Relaxed surfaces of Li2Ga2GeS6 (Fdd2)

Miller indices refer to the conventional cell with roughly a = 12.3 Å, b = 23.0 Å, c = 6.9 Å. A slab's termination, or an adsorbate's site, needn't be the most stable one. Unless it was free, the lattice is the bulk crystal's, which may come from another functional.

A (111) slab (8 Ga, 4 Ge, 8 Li and 24 S atoms), relaxed in r2SCAN with the first 15 atoms held:
44
Lattice="7.0163 0 0 1.6785 11.8167 0 0 0 25.1341" pbc="T T F"
S 2.751 3.723 10.653
S 6.067 4.708 11.013
S 4.843 8.109 11.194
S 4.742 11.742 11.174
Ge 0.889 0.402 11.48
S 8.351 10.411 11.797
Li 2.548 7.188 12.313
Ga 2.514 3.213 12.821
Li 6.056 10.666 13.224
S 0.881 1.648 13.306
S 4.581 2.684 13.475
Li 6.141 4.626 13.725
S 1.734 5.145 13.804
S 6.657 8.416 14.146
S 3.149 8.697 14.219
S 4.489 2.532 7.474
Li 5.876 0.544 7.735
S 0.905 4.205 7.687
Ga 5.697 4.275 7.689
S 4.972 6.396 8.04
S 2.973 9.981 8.309
S 6.503 10.185 8.366
Li 2.547 5.865 8.613
Ga 8.249 9.582 9.62
Ga 4.7 9.948 9.692
Ga 0.694 3.541 9.834
S 6.82 1.446 9.858
Li 4.184 1.922 9.857
Ge 6.032 6.676 10.015
S 1.169 7.301 10.06
Ga 4.838 7.855 15.388
S 5.173 11.775 15.41
Ga 1.429 8.331 15.599
Ga 4.495 2.133 15.665
S 4.87 5.615 15.672
Li 0.987 1.167 15.799
Ge 2.688 5.052 15.806
Ge 6.256 10.28 16.522
S 2.637 3.073 16.722
S 6.26 2.283 16.904
S 8.364 10.296 16.883
S 1.522 6.499 17.024
Li 6.565 4.598 17.161
S 5.068 8.771 17.492

A (110) slab (8 Ga, 4 Ge, 8 Li and 24 S atoms), relaxed in r2SCAN with the first 16 atoms held:
44
Lattice="6.8634 0 0 0 12.9664 0 0 0 25.3466" pbc="T T F"
S 0.987 3.448 10.669
S 3.829 1.33 11.318
Li 0.006 8.39 11.291
S 6.315 11.827 11.382
S 2.114 6.863 11.826
S 2.703 10.706 12.117
Li 1.721 0.037 12.292
Ga 1.33 4.782 12.425
Ga 4.761 11.073 12.921
Li 5.153 2.851 13.055
S 6.135 5.148 13.23
S 5.545 8.992 13.52
S 0.398 1.559 14.029
S 2.883 4.028 13.965
Li 3.437 7.465 14.056
S 4.419 12.407 14.677
Ga 4.952 1.814 6.539
S 2.816 2.275 7.685
Li 1.736 0.248 8.241
S 1.782 7.089 8.394
S 6.333 1.083 8.576
S 3.686 11.701 8.688
S 1.222 8.964 9.14
Li 0.026 5.117 9.23
Ga 3.013 2.902 9.79
S 4.478 4.768 9.822
S 4.746 8.305 9.851
Ge 5.05 0.015 9.951
Ge 3.332 6.618 9.997
Ga 3.154 9.957 10.022
Ga 6.585 5.898 15.325
Ge 6.764 9.237 15.349
Ge 1.618 2.873 15.395
S 1.314 7.55 15.496
S 1.046 11.087 15.525
Ga 6.445 12.953 15.557
Li 3.458 10.738 16.117
S 4.654 6.891 16.207
S 0.255 4.154 16.659
S 2.901 1.806 16.771
S 5.214 8.766 16.953
Li 5.168 2.641 17.106
S 6.247 0.613 17.662
Ga 1.521 1.074 18.807

A (111) slab (16 Ga, 8 Ge, 16 Li and 48 S atoms), relaxed in r2SCAN with the first 34 atoms held:
88
Lattice="11.9353 0 0 -1.9734 13.8932 0 0 0 25.6424" pbc="T T F"
S 10.495 0.143 10.814
S 9.509 7.09 10.814
Li 6.488 5.435 11.33
Li 5.501 12.381 11.33
Ga 2.548 4.91 11.838
Ga 1.562 11.856 11.838
Li 10.425 2.45 12.241
Li 9.438 9.397 12.241
S 0.769 6.306 12.323
S -0.218 13.253 12.323
S 2.314 2.789 12.492
S 1.328 9.735 12.492
Li 4.457 1.517 12.742
Li 3.471 8.464 12.742
S 4.351 5.953 12.821
S 3.364 12.9 12.821
S 8.282 1.54 13.163
S 8.067 5.052 13.236
S 7.295 8.486 13.163
S 7.08 11.999 13.236
Ga 7.636 3.242 14.468
S 11.35 3.404 14.542
Ga 6.649 10.188 14.468
S 10.364 10.351 14.542
Ga 1.668 2.937 14.632
Ga 7.529 6.77 14.57
Ga 0.681 9.883 14.632
Ga 6.543 13.717 14.57
Li -0.466 6.057 14.727
Li -1.453 13.003 14.727
S 5.383 2.909 14.808
Ge 4.517 4.982 14.841
S 4.396 9.856 14.808
Ge 3.53 11.929 14.841
S 10.103 1.956 7.327
S 9.329 5.444 7.285
S 3.901 7.942 7.285
S 8.467 12.407 7.266
S 9.093 8.882 7.406
Ga 8.282 10.616 8.536
Ga 9.799 0.164 8.561
Ga 9.628 3.706 8.555
Ga 8.622 7.063 8.628
Li -0.76 9.262 8.607
S 0.41 7.118 8.674
S 1.455 0.396 8.866
Ga 2.664 6.982 8.958
Ge 5.211 8.453 9.025
S 5.477 13.627 9.022
Li 1.269 3.071 9.246
S 6.475 6.652 9.259
S 6.242 10.374 9.534
Ga 1.532 13.804 9.491
S 3.007 4.807 9.624
Ge 6.731 1.608 9.66
S 2.189 11.766 9.657
S 7.669 3.454 9.987
S 4.607 1.779 10.138
S 10.051 10.85 10.208
S 11.182 3.915 10.272
Ge -0.463 6.149 10.482
S 3.554 8.451 10.485
Ge -1.506 13.017 10.501
S 2.197 0.953 15.632
S 1.079 7.927 15.639
S 2.51 4.725 15.771
S 9.404 7.051 15.839
S 1.533 11.739 15.756
S 10.382 0.105 15.965
S 5.788 6.318 16.044
S 4.75 13.351 16.037
Li 4.696 0.973 16.082
Ge 10.477 2.319 16.279
Ge 9.481 9.248 16.277
S 8.523 3.256 16.645
S 7.507 10.176 16.611
Li 3.154 8.816 16.777
Ga 1.111 0.753 17.592
Li 9.642 5.59 17.723
Li 1.279 4.581 17.92
Ga 0.558 8.052 17.979
S -0.174 2.528 18.096
S 10.565 9.562 18.133
Li 0.882 11.096 18.232
Li 9.432 11.726 18.161
S -0.222 6.093 18.618
S 2.184 9.22 18.856
S -0.61 13.004 18.885

A (011) slab (16 Ga, 8 Ge, 16 Li and 48 S atoms), relaxed in r2SCAN with the first 34 atoms held:
88
Lattice="11.9353 0 0 0 12.2397 0 0 0 26.9961" pbc="T T F"
Li 4.457 1 11.495
Li 10.425 2.06 11.495
Ge 11.471 6.12 11.697
Ge 5.504 9.18 11.697
S 8.282 0.821 11.877
S 2.314 2.239 11.877
Li 6.488 5.119 12.105
Li 0.52 10.18 12.105
Ga 2.548 4.417 12.305
Ga 8.516 10.883 12.305
S 9.509 6.822 12.433
S 3.541 8.478 12.433
S 0.769 5.418 13.393
S 6.736 9.882 13.393
S 8.067 3.881 13.604
S 2.099 11.419 13.604
S 4.351 4.871 13.664
S 10.318 10.429 13.664
Ga 1.668 1.357 13.832
Ga 7.636 1.703 13.832
S 5.383 1.249 13.974
S 11.35 1.811 13.974
Li 3.471 7.12 14.782
Li 9.438 8.179 14.782
Ge 10.485 0 14.984
Ge 4.517 3.06 14.984
S 7.295 6.941 15.164
S 1.328 8.359 15.164
Li 11.469 4.06 15.392
Li 5.501 11.239 15.392
Ga 7.529 4.763 15.591
Ga 1.562 10.537 15.591
S 8.522 0.702 15.72
S 2.554 2.358 15.72
S 10.299 3.722 6.989
S 5.874 4.656 7.007
S 11.842 10.644 7.007
S 4.331 11.578 6.989
S 7.468 1.179 7.424
S 1.5 1.881 7.424
Ge 0.468 0.016 8.232
Ga 3.428 0.988 8.152
Ga 9.395 2.072 8.152
Ge 6.436 3.044 8.232
S 9.322 7.126 8.491
S 3.354 8.174 8.491
Li 5.159 6.35 8.577
Li 11.127 8.95 8.577
Ga 9.636 4.946 8.713
Ga 3.668 10.353 8.713
Li 1.387 3.735 9.103
Li 7.355 11.564 9.103
S 10.668 0.761 9.496
S 4.7 2.299 9.496
S 8.035 3.619 9.808
S 2.067 11.681 9.808
S 11.272 4.397 10.346
S 3.049 5.3 10.3
S 9.017 9.999 10.3
S 5.305 10.903 10.346
Ga 2.646 7.508 10.511
Ga 8.614 7.792 10.511
S 6.384 7.304 10.772
S 0.417 7.995 10.772
S 5.829 3.643 16.703
S 11.797 11.657 16.703
S 9.318 4.258 16.97
S 1.12 5.209 17.045
S 7.088 10.09 17.045
S 3.35 11.041 16.97
Ga 0.636 7.39 17.087
S 4.32 7.453 17.14
S 10.288 7.846 17.14
Ga 6.604 7.91 17.087
Li 1.917 1.112 17.823
Li 7.885 1.948 17.823
Li 5.25 5.461 18.288
Ge 9.404 6.086 18.277
Ge 3.436 9.214 18.277
Li 11.218 9.839 18.288
Ga 0.168 4.226 18.838
Ga 6.136 11.073 18.838
S 7.366 6.719 18.924
S 1.398 8.581 18.924
S 6.57 0.811 19.388
S 0.603 2.249 19.388
S 10.669 5.572 19.98
S 4.701 9.728 19.98

A (100) slab (8 Ga, 4 Ge, 8 Li and 24 S atoms), relaxed in r2SCAN with the first 16 atoms held:
44
Lattice="6.8634 0 0 -3.4317 11.4314 0 0 0 26.1807" pbc="T T F"
Ga -2.102 8.372 10.972
S 0.398 0.539 11.08
Li 1.721 10.371 11.328
S 4.419 2.713 11.508
S 1.167 4.048 11.627
Ge -0.102 5.716 12.329
S 1.167 7.384 13.031
S -2.445 8.719 13.15
Li 1.721 1.06 13.329
S 0.398 10.893 13.578
Ga 4.761 3.06 13.686
Ga -0.386 8.775 14.032
S -1.318 5.177 14.14
Li 3.437 6.776 14.388
S 2.703 3.003 14.568
S 6.315 1.668 14.687
S 1.052 8.393 6.665
S -3.105 10.891 7.492
Li 5.359 1.068 7.641
Ga 2.515 9.072 7.982
S 2.805 5.12 8.08
Ga 1.756 3.306 8.249
Li 0.876 6.563 8.152
S -0.457 3.099 8.395
S 2.994 1.446 8.51
Ge -1.848 11.342 9.276
S -0.548 9.725 9.974
S 2.677 8.413 10.104
Li 3.539 4.813 10.37
S -1.281 6.268 10.521
Ga -0.39 2.677 10.632
Ge 4.979 0.034 15.421
S 1.867 6.1 15.865
S 2.84 9.835 16.208
Li -0.14 4.61 16.3
S -0.661 8.475 16.293
Ga 3.124 2.754 16.78
Ga 1.472 8.086 16.949
Li -1.696 10.506 16.923
S 3.69 0.585 17.177
S 4.561 4.346 17.683
Ge 2.586 5.377 17.848
S 1.351 3.506 18.062
S 2.178 7.244 18.97
